Relaxed structures from a DFT study of the aqueous cleavage of the Si-Si bond of SiH2(OH)-SiH2CH3 (a cluster model of carbon-doped silicon) by HF2⁻; 3 further explicit waters

They can include metastable forms and fragments. Learned potentials proposed many of the starting structures.

The reactants' complex (1 C, 2 F, 15 H, 4 O and 2 Si atoms, charge -1, singlet), relaxed in B3LYP-D4 in a continuum of water:
24
pbc="F F F"
C 2.327 1.861 1.046
Si 2.766 1.132 -0.625
Si 1.746 -0.958 -0.933
O 0.144 -0.758 -0.52
F -3.894 -1.262 -0.013
F -3.23 0.707 0.944
O -1.747 -2.565 -0.924
O -1.422 1.552 -0.967
O -0.842 -0.086 2.07
H 2.822 2.835 1.19
H 2.642 1.187 1.859
H 1.239 2.009 1.123
H 4.241 0.96 -0.762
H 2.328 2.044 -1.72
H 2.365 -2.003 -0.067
H 1.856 -1.443 -2.338
H -0.523 -1.489 -0.686
H -3.588 -0.305 0.455
H -1.629 -3.355 -0.375
H -2.564 -2.128 -0.577
H -2.115 1.359 -0.302
H -0.814 0.789 -0.879
H -0.391 -0.314 1.232
H -1.719 0.231 1.769

The products' complex (1 C, 2 F, 15 H, 4 O and 2 Si atoms, charge -1, singlet), relaxed in B3LYP-D4 in a continuum of water:
24
pbc="F F F"
C -0.403 -1.641 1.273
Si 0.481 -0.539 2.494
Si -1.896 1.748 -0.624
O -0.317 1.936 -0.038
F -1.212 1.115 -2.121
F -2.561 2.378 0.866
O 1.973 -1.631 -1.44
O 2.065 1.052 -0.972
O -0.538 -1.482 -2.687
H -0.604 -1.102 0.336
H -1.363 -1.987 1.688
H 0.212 -2.526 1.039
H 0.766 -1.275 3.757
H -0.339 0.651 2.846
H -2.599 0.459 -0.409
H -2.507 2.865 -1.389
H -0.28 2.288 0.864
H 1.871 -2.083 -0.589
H 0.34 -1.589 -2.256
H 2.034 -0.668 -1.211
H 2.703 1.278 -0.279
H 1.191 1.372 -0.628
H -0.797 -0.561 -2.474
H 1.779 -0.057 1.953

An intermediate (1 C, 2 F, 15 H, 4 O and 2 Si atoms, charge -1, singlet), relaxed in B3LYP-D4 in a continuum of water:
24
pbc="F F F"
C 0.76 1.697 -0.911
Si -0.206 1.697 0.701
Si -0.599 -0.399 1.695
O -0.997 0.388 3.331
F -0.319 -1.272 0.077
F -2.165 -0.835 5.01
O -1.661 -0.994 -2.306
O 0.789 -1.058 -3.738
O 1.941 -1.669 -1.305
H 0.226 1.126 -1.685
H 1.75 1.234 -0.769
H 0.909 2.725 -1.278
H -1.525 2.366 0.479
H 0.506 2.56 1.693
H 0.54 -1.179 2.252
H -1.952 -1.007 1.716
H -0.267 0.882 3.736
H -1.643 -0.299 4.277
H -0.877 -0.985 -2.896
H -1.267 -1.078 -1.413
H 1.055 -0.159 -3.98
H 1.282 -1.251 -2.902
H 2.569 -0.977 -1.048
H 1.152 -1.514 -0.736

An intermediate (1 C, 2 F, 15 H, 4 O and 2 Si atoms, charge -1, singlet), relaxed in B3LYP-D4 in a continuum of water:
24
pbc="F F F"
C -0.488 -2.836 0.224
Si 0.45 -2.01 1.622
Si 1.671 -0.072 1.097
O 0.749 -0.064 -0.8
F 2.491 -0.034 2.617
F -1.686 0.616 -0.665
O -1.114 2.873 -1.796
O 1.484 2.145 -2.227
O -2.387 0.8 1.842
H -1.244 -2.154 -0.193
H -0.999 -3.744 0.582
H 0.2 -3.122 -0.588
H 1.399 -2.987 2.236
H -0.509 -1.647 2.713
H 2.905 -0.148 0.278
H 1.056 1.268 1.253
H 1.121 0.668 -1.355
H -0.239 0.153 -0.747
H -1.666 2.969 -2.587
H -1.404 2.014 -1.373
H 1.644 1.99 -3.17
H 0.555 2.49 -2.173
H -2.103 0.708 0.892
H -1.885 0.125 2.32
